Relaxed structures: P63/mmc Ti3Al(0001) on Pm-3m Ti3AlC(111)

1 cell of Ti3Al(0001) on 1 of Ti3AlC(111), with [2-1-10] along [10-1]; the film is strained by +2.6% and +2.6% in the plane and −1.3% along its normal. The learned potential PET-MAD placed the film on the substrate, for up to three pairs of terminations. DFT then relaxed up to 6 Å on each side of the interface, with the rest of the substrate held and the rest of the film rigid, and the same atoms of each slab alone.

The interface (10 Al, 5 C and 30 Ti atoms), relaxed in r2SCAN+rVV10:
45
Lattice="5.8873 0 0 -2.9437 5.0986 0 0 0 34.56" pbc="T T F"
Al 2.949 1.703 6.692
Ti 1.448 4.236 6.848
Ti 0.002 1.733 6.852
Ti -1.44 4.237 6.855
C 0 0.001 7.966
Al 0.004 3.404 9.148
Ti 1.475 0.854 9.174
Ti 4.415 0.854 9.178
Ti 2.947 3.397 9.176
C 2.943 1.699 10.364
Al 0 0 11.548
Ti 2.944 0 11.548
Ti -1.472 2.549 11.548
Ti 1.472 2.549 11.548
C 0.001 3.399 12.755
Al 2.944 1.7 13.947
Ti -0.001 1.701 13.96
Ti -1.47 4.247 13.961
Ti 1.47 4.249 13.961
C 0 0 15.15
Ti 1.471 0.849 16.346
Ti 4.417 0.849 16.347
Ti 2.944 3.4 16.347
Al 0.001 3.399 16.377
C 2.942 1.7 17.557
Al 0 0 18.748
Ti -1.448 2.563 18.749
Ti 1.447 2.564 18.748
Ti 0 5.072 18.749
Ti 1.45 0.835 21.049
Al 0.001 3.399 21.047
Ti 2.944 3.427 21.049
Ti 4.443 0.836 21.05
Al 0.001 0 23.31
Ti -1.445 2.569 23.309
Ti 1.441 2.562 23.309
Ti 0.006 5.064 23.31
Ti 1.452 0.835 25.625
Ti 4.44 0.838 25.621
Al 0.001 3.399 25.555
Ti 2.945 3.428 25.624
Ti -1.376 2.601 27.8
Ti 1.366 2.605 27.808
Ti -0.002 4.974 27.804
Al 2.939 5.096 27.912

The slab of Pm-3m Ti3AlC(111) alone (5 Al, 5 C and 15 Ti atoms), relaxed in r2SCAN+rVV10:
25
Lattice="5.8873 0 0 -2.9437 5.0986 0 0 0 24" pbc="T T F"
Al 2.949 1.703 6.655
Ti 0.002 1.733 6.814
Ti -1.44 4.237 6.817
Ti 1.448 4.236 6.811
C 0 0.001 7.928
Ti 1.475 0.854 9.137
Ti 4.415 0.854 9.14
Al 0.004 3.404 9.11
Ti 2.947 3.397 9.139
C 2.943 1.699 10.327
Al 0 0 11.511
Ti 2.944 0 11.511
Ti -1.472 2.549 11.511
Ti 1.472 2.549 11.511
C 0.001 3.399 12.725
Ti 0 1.681 13.906
Al 2.944 1.7 13.926
Ti -1.487 4.257 13.906
Ti 1.488 4.257 13.906
C 0 0 15.168
Al 0 3.399 16.245
Ti 1.48 0.856 16.377
Ti 4.407 0.855 16.377
Ti 2.944 3.39 16.377
C 2.944 1.7 17.325

The strained slab of P63/mmc Ti3Al(0001) alone (5 Al and 15 Ti atoms), relaxed in r2SCAN+rVV10:
20
Lattice="5.8873 0 0 -2.9437 5.0986 0 0 0 22.4" pbc="T T F"
Al 5.884 0.001 6.6
Ti 1.387 2.599 6.748
Ti -0.006 4.996 6.75
Ti -1.389 2.605 6.751
Ti 1.45 0.834 8.877
Ti 4.434 0.84 8.875
Ti 2.944 3.427 8.877
Al -0.001 3.399 8.969
Al 5.885 0.002 11.2
Ti -1.449 2.571 11.199
Ti 1.438 2.564 11.199
Ti 0.003 5.066 11.2
Al -0.002 3.4 13.445
Ti 1.449 0.836 13.515
Ti 4.437 0.84 13.511
Ti 2.941 3.429 13.514
Ti -1.379 2.602 15.69
Ti 1.362 2.606 15.698
Ti -0.005 4.975 15.694
Al 2.936 5.097 15.802

The interface (10 Al, 5 C and 30 Ti atoms), relaxed in r2SCAN+rVV10:
45
Lattice="5.8873 0 0 -2.9437 5.0986 0 0 0 35.84" pbc="T T F"
C 0.002 0 6.899
Ti 1.448 0.835 7.89
Ti 4.443 0.836 7.892
Ti 2.946 3.427 7.888
Al 0.004 3.4 8.041
C 2.944 1.7 9.113
Ti 2.948 0.003 10.346
Ti -1.472 2.548 10.344
Ti 1.476 2.55 10.348
Al 0.001 0.003 10.35
C 0 3.399 11.544
Ti 0 1.7 12.733
Al 2.944 1.7 12.733
Ti -1.472 4.249 12.733
Ti 1.472 4.249 12.733
C 0.001 0 13.933
Ti 1.472 0.85 15.132
Ti 4.419 0.849 15.134
Ti 2.944 3.4 15.132
Al 0.002 3.399 15.157
C 2.945 1.7 16.338
Al 0.003 0 17.53
Ti -1.448 2.561 17.536
Ti 1.45 2.564 17.533
Ti 0.004 5.074 17.536
Ti 1.45 0.835 19.828
Ti 4.449 0.833 19.827
Al 0.003 3.4 19.828
Ti 2.948 3.43 19.828
Al 0.004 0.001 22.104
Ti -1.438 2.569 22.103
Ti 1.444 2.568 22.101
Ti 0.005 5.065 22.102
Ti 1.448 0.831 24.366
Ti 4.451 0.839 24.367
Al 0.003 3.401 24.367
Ti 2.942 3.433 24.366
Al 0.003 0.002 26.612
Ti -1.447 2.566 26.678
Ti 1.45 2.566 26.681
Ti 0.006 5.075 26.682
Ti 1.373 0.787 28.865
Ti 4.525 0.787 28.861
Ti 2.949 3.509 28.857
Al 0.003 3.395 28.969

The slab of Pm-3m Ti3AlC(111) alone (5 Al, 5 C and 15 Ti atoms), relaxed in r2SCAN+rVV10:
25
Lattice="5.8873 0 0 -2.9437 5.0986 0 0 0 24" pbc="T T F"
C 0.002 0 6.65
Ti 1.448 0.835 7.64
Ti 4.443 0.836 7.643
Ti 2.946 3.427 7.639
Al 0.004 3.4 7.792
C 2.944 1.7 8.863
Al 0.001 0.003 10.101
Ti 2.948 0.003 10.097
Ti -1.472 2.548 10.095
Ti 1.476 2.55 10.099
C 0 3.399 11.295
Ti 0 1.7 12.484
Al 2.944 1.7 12.484
Ti -1.472 4.249 12.484
Ti 1.472 4.249 12.484
C 0 0 13.684
Ti 1.468 0.849 14.894
Ti 4.42 0.848 14.897
Al 0 3.399 14.906
Ti 2.943 3.403 14.894
C 2.944 1.7 16.097
Ti -1.462 2.555 17.221
Ti 1.458 2.557 17.216
Ti 0 5.088 17.222
Al 0 0.001 17.397
